Relaxed structures: R-3m RbHoO2(0001) on P63/mmc InGaO3(0001)

2 cells of RbHoO2(0001) on 2 of InGaO3(0001), with [11-20] along [2-1-10]; the film is strained by −3.6% and −3.6% in the plane and +1.8% along its normal. The learned potential PET-MAD placed the film on the substrate, for up to three pairs of terminations. DFT then relaxed up to 6 Å on each side of the interface, with the rest of the substrate held and the rest of the film rigid, and the same atoms of each slab alone.

The interface (6 Ga, 6 Ho, 6 In, 30 O and 6 Rb atoms), relaxed in r2SCAN+rVV10:
54
Lattice="-1.6608 2.8765 0 -4.9823 -2.8765 0 0 0 56" pbc="T T F"
O -3.718 -0.233 7.492
Ga -4.609 1.171 8.192
O -3.278 -1.892 9.974
O -1.703 0.935 10.056
In -0.042 -0.024 11.012
In -3.291 0.019 11.168
O -4.972 -0.952 12.099
O -1.672 -0.963 12.175
Ga -4.982 -0.959 14.092
Ga -1.661 -0.959 14.092
O -3.322 0 14.092
O 0 0 14.092
O -4.982 -0.959 16.048
O -1.661 -0.959 16.048
In -3.322 0 17.099
In 0 0 17.099
O -3.321 -1.918 18.151
O -1.661 0.959 18.151
Ga -3.321 -1.918 20.106
O -3.322 0 20.106
O 0 0 20.106
Ga -1.661 0.959 20.106
O -1.723 0.936 22.04
O -4.918 0.983 22.134
In -1.647 2.841 22.935
In -3.366 0.027 23.275
O -5.03 -1.148 24.202
O -1.658 -0.602 24.336
Ga -0.87 0.682 25.652
O -1.624 2.156 26.508
Rb -5.359 -1.947 29.101
O -5.286 0.01 31.07
O -1.864 0.067 31.159
Ho -3.564 -0.914 32.159
Ho -1.913 1.957 32.306
O -3.6 0.983 33.422
O -5.203 -1.861 33.474
Rb -5.229 0.042 35.535
Rb -1.907 0.042 35.535
O -3.569 -0.917 37.648
O -1.908 1.96 37.648
Ho -5.23 -1.876 38.831
Ho -3.569 1.001 38.831
O -5.23 0.042 40.015
O -1.908 0.042 40.015
Rb -3.568 -0.917 42.126
Rb -1.907 1.959 42.126
O -5.26 -1.893 44.188
O -3.542 1.017 44.235
Ho -5.224 0.043 45.359
Ho -1.919 0.035 45.503
O -3.614 -0.943 46.55
O -1.856 1.989 46.64
Rb -5.124 -1.821 48.506

The strained slab of R-3m RbHoO2(0001) alone (6 Ho, 12 O and 6 Rb atoms), relaxed in r2SCAN+rVV10:
24
Lattice="-1.6608 2.8765 0 -4.9823 -2.8765 0 0 0 33.6" pbc="T T F"
Rb -5.341 -1.944 7.208
O -5.283 0.009 8.992
O -1.854 0.071 9.098
Ho -3.551 -0.909 10.135
Ho -1.909 1.957 10.293
O -5.191 -1.856 11.421
O -3.597 0.982 11.368
Rb -5.221 0.043 13.505
Rb -1.9 0.043 13.505
O -3.562 -0.915 15.618
O -1.901 1.961 15.618
Ho -5.222 -1.875 16.801
Ho -3.561 1.002 16.801
O -5.222 0.044 17.985
O -1.901 0.044 17.985
Rb -3.56 -0.916 20.097
Rb -1.9 1.961 20.097
O -5.253 -1.892 22.158
O -3.534 1.018 22.206
Ho -5.217 0.045 23.33
Ho -1.911 0.036 23.473
O -3.607 -0.941 24.52
O -1.848 1.991 24.611
Rb -5.117 -1.819 26.477
